Relaxed structures: NiCuCl6

In NiCuCl6, every Cu atom was replaced by Zn or Sn. Each began in the structure of NiCuCl6, and the atoms and the lattice relaxed within its symmetry.

NiCuCl6 (R-3), relaxed in optB88-vdW (SIESTA):
{"group": "R-3", "cell": {"a": 5.849, "c": 16.058}, "sites": [["Cl", "18f", 0.0061, 0.3234, 0.4189], ["Cu", "3a", 0, 0, 0], ["Ni", "3b", 0, 0, 0.5]]}

NiZnCl6 (R-3), relaxed in PBEsol (VASP):
{"group": "R-3", "cell": {"a": 5.879, "c": 15.725}, "sites": [["Cl", "18f", 0.0005, 0.3113, 0.5809], ["Ni", "3b", 0, 0, 0.5], ["Zn", "3a", 0, 0, 0]]}

NiZnCl6 (R-3), relaxed in optB88-vdW (SIESTA):
{"group": "R-3", "cell": {"a": 5.901, "c": 16.131}, "sites": [["Cl", "18f", 0.0087, 0.3565, 0.0861], ["Ni", "3b", 0, 0, 0.5], ["Zn", "3a", 0, 0, 0]]}

NiSnCl6 (R-3), spin-polarized, relaxed in PBEsol (VASP):
{"group": "R-3", "cell": {"a": 6.043, "c": 16.433}, "sites": [["Cl", "18f", 0.0025, 0.6791, 0.581], ["Ni", "3b", 0, 0, 0.5], ["Sn", "3a", 0, 0, 0]]}

NiSnCl6 (R-3), spin-polarized, relaxed in optB88-vdW (SIESTA):
{"group": "R-3", "cell": {"a": 6.093, "c": 16.757}, "sites": [["Cl", "18f", 0.0016, 0.3448, 0.0859], ["Ni", "3b", 0, 0, 0.5], ["Sn", "3a", 0, 0, 0]]}

NiZnCl6 (R-3), held on the lattice of NiCuCl6, relaxed in r2SCAN (VASP):
{"group": "R-3", "cell": {"a": 5.899, "c": 15.784}, "sites": [["Cl", "18f", 0.0002, 0.6885, 0.5808], ["Ni", "3b", 0, 0, 0.5], ["Zn", "3a", 0, 0, 0]]}

NiZnCl6 (R-3), held on the lattice of NiCuCl6, relaxed in PBEsol (VASP):
{"group": "R-3", "cell": {"a": 5.849, "c": 15.503}, "sites": [["Cl", "18f", 0.0031, 0.3143, 0.4188], ["Ni", "3b", 0, 0, 0.5], ["Zn", "3a", 0, 0, 0]]}

NiZnCl6 (R-3), held on the lattice of NiCuCl6, relaxed in optB88-vdW (SIESTA):
{"group": "R-3", "cell": {"a": 5.849, "c": 16.06}, "sites": [["Cl", "18f", 0.0055, 0.6494, 0.0861], ["Ni", "3b", 0, 0, 0.5], ["Zn", "3a", 0, 0, 0]]}
